Relaxed structures from a DFT study of the Σ17 (334)[1-10] symmetric tilt grain boundary in bcc Ta

They can include metastable forms and reference structures, such as a clean host or a free molecule. Learned potentials proposed many of the starting structures, and made any amorphous part.

One form of the boundary (Ta48), relaxed in r2SCAN:
{"group": "Cmc2_1", "cell": {"a": 4.674, "b": 13.626, "c": 27.364}, "sites": [["Ta", "4a", 0, 0.0337, 0.8125], ["Ta", "4a", 0, 0.0432, 0.9155], ["Ta", "4a", 0, 0.0687, 0.0185], ["Ta", "4a", 0, 0.0818, 0.7101], ["Ta", "4a", 0, 0.096, 0.1198], ["Ta", "4a", 0, 0.1119, 0.6061], ["Ta", "4a", 0, 0.119, 0.2148], ["Ta", "4a", 0, 0.1387, 0.5028], ["Ta", "4a", 0, 0.1656, 0.3047], ["Ta", "4a", 0, 0.1661, 0.4016], ["Ta", "4a", 0, 0.2282, 0.8256], ["Ta", "4a", 0, 0.2453, 0.9374], ["Ta", "4a", 0, 0.273, 0.0423], ["Ta", "4a", 0, 0.2804, 0.6906], ["Ta", "4a", 0, 0.3017, 0.1481], ["Ta", "4a", 0, 0.3131, 0.5827], ["Ta", "4a", 0, 0.3396, 0.255], ["Ta", "4a", 0, 0.3419, 0.4772], ["Ta", "4a", 0, 0.3662, 0.3671], ["Ta", "4a", 0, 0.4265, 0.8633], ["Ta", "4a", 0, 0.452, 0.9617], ["Ta", "4a", 0, 0.4522, 0.7651], ["Ta", "4a", 0, 0.4788, 0.0625], ["Ta", "4a", 0, 0.4945, 0.6653]]}

One form of the boundary (Ta88), relaxed in r2SCAN:
88
Lattice="4.6737 0 0 0 13.6261 0 0 0 25.4137" pbc="T T T"
Ta 3.505 11.615 0.307
Ta 1.168 7.504 0.457
Ta 1.168 4.659 0.689
Ta 3.505 0.834 0.809
Ta 1.168 10.313 1.322
Ta 3.505 6.324 1.747
Ta 1.168 2.129 1.842
Ta 1.168 13.036 2.202
Ta 3.505 9.062 2.344
Ta 3.505 3.598 2.483
Ta 3.505 11.738 3.183
Ta 1.168 7.765 3.292
Ta 1.168 4.957 3.505
Ta 3.505 0.892 3.654
Ta 1.168 10.476 4.202
Ta 1.168 2.35 4.54
Ta 3.505 6.355 4.541
Ta 1.168 13.191 5.107
Ta 3.505 9.131 5.175
Ta 3.505 3.669 5.442
Ta 1.168 7.761 6.066
Ta 3.505 11.79 6.087
Ta 1.168 4.977 6.43
Ta 3.505 0.947 6.451
Ta 1.168 10.482 7.075
Ta 1.168 2.318 7.342
Ta 3.505 6.378 7.41
Ta 3.505 9.163 7.977
Ta 1.168 13.168 7.976
Ta 3.505 3.663 8.315
Ta 1.168 7.705 8.863
Ta 3.505 11.77 9.012
Ta 3.505 0.952 9.225
Ta 1.168 4.925 9.334
Ta 1.168 10.411 10.034
Ta 1.168 2.249 10.173
Ta 3.505 6.223 10.315
Ta 3.505 8.942 10.675
Ta 1.168 13.137 10.77
Ta 3.505 3.5 11.195
Ta 1.168 7.647 11.707
Ta 3.505 11.472 11.828
Ta 3.505 0.691 12.059
Ta 1.168 4.802 12.21
Ta 1.168 2.011 13.014
Ta 3.505 6.122 13.164
Ta 3.505 8.967 13.396
Ta 1.168 12.792 13.516
Ta 3.505 3.314 14.029
Ta 1.168 7.303 14.453
Ta 3.505 11.497 14.548
Ta 3.505 0.59 14.909
Ta 1.168 4.564 15.051
Ta 1.168 10.028 15.19
Ta 1.168 1.888 15.89
Ta 3.505 5.861 15.998
Ta 3.505 8.669 16.212
Ta 1.168 12.734 16.361
Ta 3.505 3.15 16.909
Ta 1.168 7.271 17.248
Ta 3.505 11.276 17.247
Ta 3.505 0.435 17.814
Ta 1.168 4.495 17.882
Ta 1.168 9.957 18.148
Ta 1.168 1.836 18.793
Ta 3.505 5.866 18.773
Ta 3.505 8.649 19.137
Ta 1.168 12.679 19.158
Ta 3.505 3.144 19.782
Ta 3.505 11.308 20.048
Ta 1.168 7.249 20.117
Ta 3.505 0.458 20.683
Ta 1.168 4.463 20.684
Ta 1.168 9.963 21.022
Ta 3.505 5.921 21.57
Ta 1.168 1.856 21.718
Ta 1.168 12.674 21.932
Ta 3.505 8.701 22.041
Ta 3.505 3.215 22.74
Ta 3.505 11.377 22.879
Ta 1.168 7.404 23.022
Ta 1.168 4.684 23.382
Ta 3.505 0.49 23.477
Ta 1.168 10.127 23.902
Ta 3.505 5.979 24.414
Ta 1.168 2.154 24.535
Ta 1.168 12.935 24.766
Ta 3.505 8.824 24.917

One form of the boundary (Ta96), relaxed in r2SCAN:
96
Lattice="4.6737 0 0 0 13.6261 0 0 0 27.3935" pbc="T T T"
Ta 1.168 4.815 0.088
Ta 3.505 11.648 0.126
Ta 1.168 7.562 0.681
Ta 3.505 0.809 0.885
Ta 3.505 3.596 1.306
Ta 1.168 10.388 1.307
Ta 3.505 6.401 1.79
Ta 1.168 13.279 2.035
Ta 1.168 2.414 2.533
Ta 3.505 9.135 2.466
Ta 3.505 11.923 2.751
Ta 1.168 5.212 2.916
Ta 1.168 7.979 3.582
Ta 3.505 1.212 3.762
Ta 1.168 10.774 4.047
Ta 3.505 4.041 4.07
Ta 3.505 6.831 4.701
Ta 3.505 12.351 5.237
Ta 1.168 2.93 5.323
Ta 3.505 9.518 5.332
Ta 1.168 0.253 5.62
Ta 1.168 5.684 5.674
Ta 1.168 8.361 6.67
Ta 1.168 11.174 6.713
Ta 3.505 1.548 6.821
Ta 3.505 4.361 6.779
Ta 3.505 12.497 7.817
Ta 3.505 7.066 7.871
Ta 1.168 2.704 8.16
Ta 3.505 9.743 8.169
Ta 1.168 5.538 8.254
Ta 1.168 0.018 8.79
Ta 3.505 3.961 9.445
Ta 1.168 10.854 9.422
Ta 1.168 8.025 9.729
Ta 3.505 1.165 9.91
Ta 3.505 12.025 10.576
Ta 1.168 5.11 10.741
Ta 1.168 2.322 11.026
Ta 3.505 9.227 10.959
Ta 3.505 6.466 11.457
Ta 1.168 13.214 11.702
Ta 3.505 3.575 12.185
Ta 1.168 10.409 12.185
Ta 1.168 7.622 12.607
Ta 3.505 0.749 12.811
Ta 1.168 4.835 13.365
Ta 3.505 11.628 13.403
Ta 1.168 1.978 13.823
Ta 3.505 8.811 13.785
Ta 3.505 6.064 14.378
Ta 1.168 12.817 14.581
Ta 3.505 3.238 15.004
Ta 1.168 10.03 15.003
Ta 1.168 7.225 15.487
Ta 3.505 0.347 15.732
Ta 1.168 4.491 16.163
Ta 3.505 11.212 16.229
Ta 1.168 1.703 16.448
Ta 3.505 8.414 16.612
Ta 3.505 5.648 17.279
Ta 1.168 12.414 17.459
Ta 3.505 2.852 17.744
Ta 1.168 9.585 17.767
Ta 1.168 6.795 18.398
Ta 1.168 1.275 18.934
Ta 1.168 4.109 19.028
Ta 3.505 10.696 19.02
Ta 3.505 13.373 19.317
Ta 3.505 7.942 19.371
Ta 3.505 2.452 20.409
Ta 3.505 5.265 20.367
Ta 1.168 9.265 20.476
Ta 1.168 12.078 20.518
Ta 1.168 1.129 21.514
Ta 1.168 6.56 21.568
Ta 1.168 3.883 21.865
Ta 3.505 10.922 21.857
Ta 3.505 8.088 21.951
Ta 3.505 13.609 22.487
Ta 3.505 2.772 23.119
Ta 1.168 9.665 23.141
Ta 3.505 5.601 23.426
Ta 1.168 12.461 23.607
Ta 1.168 1.601 24.273
Ta 3.505 8.516 24.437
Ta 1.168 4.399 24.656
Ta 3.505 11.304 24.722
Ta 1.168 7.16 25.154
Ta 3.505 0.412 25.398
Ta 3.505 3.217 25.882
Ta 1.168 10.051 25.882
Ta 3.505 6.004 26.304
Ta 1.168 12.877 26.508
Ta 1.168 1.998 27.1
Ta 3.505 8.791 27.062

One form of the boundary (Ta46), relaxed in r2SCAN:
{"group": "Cmc2_1", "cell": {"a": 4.674, "b": 13.626, "c": 26.259}, "sites": [["Ta", "4a", 0, 0.0057, 0.8749], ["Ta", "4a", 0, 0.0191, 0.2761], ["Ta", "4a", 0, 0.0356, 0.978], ["Ta", "4a", 0, 0.0644, 0.1824], ["Ta", "4a", 0, 0.0646, 0.082], ["Ta", "4a", 0, 0.1354, 0.6753], ["Ta", "4a", 0, 0.1453, 0.568], ["Ta", "4a", 0, 0.1722, 0.4594], ["Ta", "4a", 0, 0.1832, 0.7823], ["Ta", "4a", 0, 0.2006, 0.3477], ["Ta", "4a", 0, 0.2138, 0.8915], ["Ta", "4a", 0, 0.238, 0.2356], ["Ta", "4a", 0, 0.2397, 0.0023], ["Ta", "4a", 0, 0.2651, 0.1183], ["Ta", "4a", 0, 0.3293, 0.6612], ["Ta", "4a", 0, 0.3469, 0.5442], ["Ta", "4a", 0, 0.3754, 0.4352], ["Ta", "4a", 0, 0.3821, 0.8041], ["Ta", "4a", 0, 0.4038, 0.328], ["Ta", "4a", 0, 0.4152, 0.9152], ["Ta", "4a", 0, 0.4449, 0.0201], ["Ta", "4a", 0, 0.446, 0.2246], ["Ta", "4a", 0, 0.4724, 0.1223]]}

One form of the boundary (Ta92), relaxed in r2SCAN:
92
Lattice="4.6737 0 0 0 13.6261 0 0 0 26.3033" pbc="T T T"
Ta 3.505 4.643 0.068
Ta 1.168 0.585 0.46
Ta 3.505 7.41 0.691
Ta 1.168 3.407 1.148
Ta 3.505 10.22 1.148
Ta 3.505 13.03 1.606
Ta 1.168 6.228 1.837
Ta 3.505 2.17 2.228
Ta 1.168 8.998 2.35
Ta 1.168 11.846 2.748
Ta 3.505 5.057 2.966
Ta 1.168 0.947 3.372
Ta 3.505 7.818 3.537
Ta 1.168 3.741 3.763
Ta 3.505 10.648 3.9
Ta 3.505 13.43 4.513
Ta 1.168 6.635 4.746
Ta 3.505 2.582 5.01
Ta 1.168 9.471 5.069
Ta 1.168 12.279 5.643
Ta 1.168 1.33 6.275
Ta 1.168 4.161 6.257
Ta 3.505 8.373 6.332
Ta 3.505 5.701 6.614
Ta 3.505 11.133 6.622
Ta 3.505 0.182 7.625
Ta 3.505 2.992 7.688
Ta 1.168 6.995 7.823
Ta 1.168 9.805 7.76
Ta 1.168 4.32 8.826
Ta 1.168 12.514 8.834
Ta 1.168 1.56 9.116
Ta 3.505 8.143 9.173
Ta 3.505 10.974 9.191
Ta 3.505 5.466 9.805
Ta 3.505 2.658 10.38
Ta 1.168 9.395 10.438
Ta 3.505 13.448 10.702
Ta 1.168 6.617 10.935
Ta 1.168 3.835 11.548
Ta 3.505 10.554 11.685
Ta 1.168 1.005 11.911
Ta 3.505 7.76 12.076
Ta 1.168 11.87 12.482
Ta 3.505 5.033 12.7
Ta 3.505 2.185 13.098
Ta 1.168 8.983 13.22
Ta 3.505 13.041 13.611
Ta 1.168 6.216 13.842
Ta 1.168 3.407 14.3
Ta 3.505 10.22 14.3
Ta 1.168 0.597 14.758
Ta 3.505 7.398 14.989
Ta 1.168 11.456 15.38
Ta 3.505 4.628 15.502
Ta 3.505 1.78 15.9
Ta 1.168 8.569 16.118
Ta 3.505 12.679 16.524
Ta 1.168 5.808 16.689
Ta 3.505 9.885 16.914
Ta 1.168 2.978 17.052
Ta 1.168 0.196 17.665
Ta 3.505 6.991 17.898
Ta 3.505 4.155 18.22
Ta 1.168 11.044 18.162
Ta 3.505 1.347 18.795
Ta 3.505 9.466 19.409
Ta 3.505 12.296 19.427
Ta 1.168 5.253 19.483
Ta 1.168 2.493 19.773
Ta 1.168 7.925 19.766
Ta 1.168 10.634 20.84
Ta 1.168 13.444 20.777
Ta 3.505 3.821 20.912
Ta 3.505 6.631 20.975
Ta 3.505 1.112 21.986
Ta 3.505 9.306 21.978
Ta 1.168 2.653 22.343
Ta 1.168 5.483 22.325
Ta 3.505 12.066 22.268
Ta 1.168 8.16 22.956
Ta 1.168 10.968 23.531
Ta 3.505 4.231 23.589
Ta 1.168 0.178 23.854
Ta 3.505 7.009 24.087
Ta 3.505 9.791 24.699
Ta 1.168 3.072 24.837
Ta 3.505 12.621 25.063
Ta 1.168 5.866 25.228
Ta 3.505 1.756 25.634
Ta 1.168 8.593 25.852
Ta 1.168 11.441 26.25

One form of the boundary (Ta94), relaxed in r2SCAN:
94
Lattice="4.6737 0 0 0 13.6261 0 0 0 26.8759" pbc="T T T"
Ta 0 4.708 0.132
Ta 0 7.563 0.331
Ta 2.337 0.778 0.532
Ta 0 10.364 1.033
Ta 2.337 3.545 1.464
Ta 2.337 6.339 1.595
Ta 0 13.11 1.677
Ta 2.337 9.144 1.933
Ta 0 2.292 2.581
Ta 0 4.983 3.006
Ta 0 7.768 3.007
Ta 2.337 11.73 2.983
Ta 2.337 0.862 3.162
Ta 0 10.414 4.142
Ta 2.337 6.021 4.358
Ta 0 13.117 4.44
Ta 2.337 8.857 4.49
Ta 2.337 3.271 4.604
Ta 0 7.224 5.647
Ta 2.337 0.419 5.703
Ta 0 4.414 5.87
Ta 2.337 11.263 5.995
Ta 0 1.693 6.507
Ta 2.337 8.338 6.976
Ta 2.337 5.532 7.1
Ta 0 12.451 7.19
Ta 2.337 2.81 7.614
Ta 0 9.68 7.752
Ta 0 6.799 8.357
Ta 2.337 13.619 8.367
Ta 0 3.956 8.758
Ta 2.337 10.84 8.89
Ta 0 1.208 9.44
Ta 2.337 8.059 9.603
Ta 2.337 5.186 9.887
Ta 0 12.026 10.05
Ta 2.337 2.405 10.537
Ta 0 9.286 10.684
Ta 0 6.435 11.081
Ta 2.337 13.236 11.172
Ta 0 3.6 11.605
Ta 2.337 10.464 11.835
Ta 0 0.817 12.294
Ta 2.337 7.687 12.317
Ta 2.337 4.821 12.661
Ta 0 11.641 12.957
Ta 2.337 2.036 13.42
Ta 0 8.918 13.57
Ta 0 6.064 13.769
Ta 2.337 12.848 13.97
Ta 0 3.263 14.471
Ta 2.337 10.081 14.902
Ta 2.337 7.287 15.033
Ta 0 0.516 15.115
Ta 2.337 4.482 15.371
Ta 0 11.334 16.019
Ta 2.337 1.896 16.421
Ta 0 5.858 16.444
Ta 0 8.643 16.444
Ta 2.337 12.764 16.6
Ta 0 3.212 17.58
Ta 2.337 7.606 17.796
Ta 0 0.509 17.878
Ta 2.337 4.769 17.928
Ta 2.337 10.355 18.042
Ta 0 6.402 19.085
Ta 2.337 13.207 19.141
Ta 0 9.212 19.308
Ta 2.337 2.363 19.433
Ta 0 11.933 19.945
Ta 2.337 5.288 20.413
Ta 2.337 8.094 20.538
Ta 0 1.176 20.628
Ta 2.337 10.817 21.052
Ta 0 3.946 21.19
Ta 2.337 0.007 21.805
Ta 0 6.827 21.795
Ta 0 9.671 22.196
Ta 2.337 2.786 22.327
Ta 0 12.418 22.877
Ta 2.337 5.567 23.041
Ta 2.337 8.44 23.325
Ta 0 1.6 23.488
Ta 2.337 11.221 23.975
Ta 0 4.341 24.122
Ta 0 7.191 24.519
Ta 2.337 0.39 24.61
Ta 0 10.026 25.043
Ta 2.337 3.162 25.273
Ta 0 12.809 25.732
Ta 2.337 5.94 25.755
Ta 2.337 8.805 26.099
Ta 0 1.985 26.395
Ta 2.337 11.59 26.858

The cleaved cell (Ta96, net moment 4.3 μB), relaxed in r2SCAN:
96
Lattice="4.6737 0 0 0 13.6261 0 0 0 40.3935" pbc="T T F"
Ta 1.169 11.106 6.625
Ta 1.169 8.36 7.068
Ta 3.506 12.433 7.549
Ta 1.169 5.518 7.598
Ta 3.506 9.697 8.006
Ta 1.169 2.701 8.106
Ta 3.506 6.886 8.522
Ta 1.169 13.495 8.537
Ta 3.506 4.096 9.03
Ta 1.169 10.783 9.231
Ta 3.506 1.255 9.471
Ta 1.169 8.002 9.692
Ta 1.169 5.201 10.221
Ta 3.506 12.057 10.31
Ta 1.169 2.407 10.738
Ta 3.506 9.23 10.853
Ta 3.506 6.411 11.364
Ta 1.169 13.256 11.386
Ta 3.506 3.592 11.89
Ta 1.169 10.471 11.999
Ta 3.506 0.799 12.462
Ta 1.169 7.632 12.477
Ta 1.169 4.826 13.048
Ta 3.506 11.662 13.149
Ta 1.169 2.021 13.519
Ta 3.506 8.839 13.634
Ta 3.506 6.045 14.177
Ta 1.169 12.849 14.283
Ta 3.506 3.25 14.707
Ta 1.169 10.072 14.813
Ta 1.169 7.216 15.295
Ta 3.506 0.39 15.397
Ta 1.169 4.475 15.897
Ta 3.506 11.253 15.996
Ta 1.169 1.681 16.191
Ta 3.506 8.426 16.403
Ta 3.506 5.637 17.036
Ta 1.169 12.434 17.191
Ta 3.506 2.843 17.474
Ta 1.169 9.609 17.54
Ta 1.169 6.793 18.157
Ta 1.169 1.282 18.688
Ta 1.169 4.105 18.769
Ta 3.506 10.699 18.789
Ta 3.506 7.934 19.142
Ta 3.506 13.37 19.06
Ta 3.506 5.253 20.137
Ta 3.506 2.442 20.152
Ta 1.169 9.255 20.242
Ta 1.169 12.066 20.257
Ta 1.169 1.121 21.252
Ta 1.169 6.557 21.333
Ta 1.169 3.886 21.604
Ta 3.506 10.918 21.624
Ta 3.506 8.095 21.705
Ta 3.506 13.606 22.237
Ta 3.506 2.796 22.853
Ta 1.169 9.656 22.919
Ta 3.506 5.621 23.203
Ta 1.169 12.45 23.358
Ta 1.169 1.613 23.991
Ta 3.506 8.494 24.203
Ta 1.169 4.44 24.398
Ta 3.506 11.288 24.497
Ta 1.169 7.204 24.997
Ta 3.506 0.403 25.098
Ta 3.506 3.259 25.581
Ta 1.169 10.063 25.686
Ta 3.506 6.036 26.111
Ta 1.169 12.858 26.217
Ta 1.169 2.026 26.759
Ta 3.506 8.834 26.875
Ta 1.169 4.849 27.245
Ta 3.506 11.639 27.346
Ta 3.506 0.819 27.916
Ta 1.169 7.612 27.932
Ta 3.506 3.658 28.395
Ta 1.169 10.405 28.504
Ta 3.506 6.443 29.007
Ta 1.169 13.224 29.029
Ta 1.169 2.417 29.54
Ta 3.506 9.22 29.656
Ta 1.169 5.244 30.084
Ta 3.506 12.015 30.172
Ta 3.506 1.189 30.702
Ta 1.169 8.068 30.923
Ta 3.506 3.97 31.163
Ta 1.169 10.909 31.363
Ta 1.169 0.073 31.872
Ta 3.506 6.681 31.856
Ta 3.506 9.514 32.287
Ta 1.169 2.884 32.388
Ta 1.169 5.62 32.844
Ta 3.506 12.331 32.795
Ta 3.506 1.547 33.325
Ta 3.506 4.293 33.769

The cleaved cell (Ta96, net moment 4.1 μB), relaxed in r2SCAN:
96
Lattice="4.6737 0 0 0 13.6261 0 0 0 40.3935" pbc="T T F"
Ta 3.506 4.254 6.601
Ta 3.506 1.497 7.077
Ta 1.169 5.594 7.52
Ta 3.506 12.31 7.626
Ta 1.169 2.851 7.988
Ta 3.506 9.524 8.133
Ta 3.506 6.669 8.506
Ta 1.169 0.055 8.552
Ta 1.169 10.914 9.075
Ta 3.506 3.947 9.199
Ta 1.169 8.07 9.457
Ta 3.506 1.167 9.716
Ta 1.169 5.234 10.256
Ta 3.506 12.009 10.276
Ta 1.169 2.397 10.834
Ta 3.506 9.228 10.759
Ta 3.506 6.449 11.323
Ta 1.169 13.208 11.428
Ta 1.169 10.418 11.946
Ta 3.506 3.645 11.953
Ta 1.169 7.624 12.412
Ta 3.506 0.796 12.534
Ta 1.169 4.85 13.073
Ta 3.506 11.651 13.121
Ta 1.169 2.013 13.589
Ta 3.506 8.841 13.561
Ta 3.506 6.061 14.152
Ta 1.169 12.841 14.307
Ta 3.506 3.258 14.766
Ta 1.169 10.063 14.763
Ta 1.169 7.24 15.254
Ta 3.506 0.374 15.449
Ta 1.169 4.501 15.917
Ta 3.506 11.235 15.972
Ta 1.169 1.701 16.213
Ta 3.506 8.434 16.377
Ta 3.506 5.65 17.036
Ta 1.169 12.441 17.191
Ta 3.506 2.858 17.505
Ta 1.169 9.618 17.515
Ta 1.169 6.81 18.137
Ta 1.169 1.291 18.709
Ta 1.169 4.125 18.788
Ta 3.506 10.723 18.767
Ta 3.506 7.962 19.117
Ta 3.506 13.394 19.071
Ta 3.506 5.279 20.132
Ta 3.506 2.468 20.171
Ta 1.169 9.281 20.222
Ta 1.169 12.092 20.262
Ta 1.169 1.149 21.277
Ta 1.169 6.581 21.323
Ta 1.169 3.91 21.627
Ta 3.506 10.939 21.605
Ta 3.506 8.104 21.684
Ta 3.506 13.623 22.256
Ta 3.506 2.805 22.879
Ta 1.169 9.671 22.888
Ta 3.506 5.628 23.203
Ta 1.169 12.463 23.357
Ta 1.169 1.62 24.017
Ta 3.506 8.514 24.181
Ta 1.169 4.422 24.422
Ta 3.506 11.314 24.476
Ta 1.169 7.187 24.944
Ta 3.506 0.427 25.139
Ta 3.506 3.25 25.631
Ta 1.169 10.071 25.627
Ta 3.506 6.028 26.086
Ta 1.169 12.874 26.242
Ta 1.169 2.028 26.833
Ta 3.506 8.826 26.804
Ta 1.169 4.838 27.272
Ta 3.506 11.663 27.32
Ta 1.169 7.609 27.86
Ta 3.506 0.811 27.981
Ta 3.506 3.605 28.447
Ta 1.169 10.458 28.441
Ta 3.506 6.395 28.966
Ta 1.169 13.262 29.07
Ta 1.169 2.415 29.635
Ta 3.506 9.21 29.56
Ta 1.169 5.196 30.118
Ta 3.506 12.047 30.137
Ta 1.169 7.98 30.677
Ta 3.506 1.257 30.936
Ta 1.169 10.76 31.194
Ta 3.506 4.101 31.318
Ta 3.506 6.868 31.842
Ta 1.169 13.482 31.888
Ta 1.169 2.711 32.261
Ta 3.506 9.664 32.406
Ta 1.169 5.497 32.768
Ta 3.506 12.407 32.874
Ta 1.169 8.31 33.317
Ta 1.169 11.067 33.793
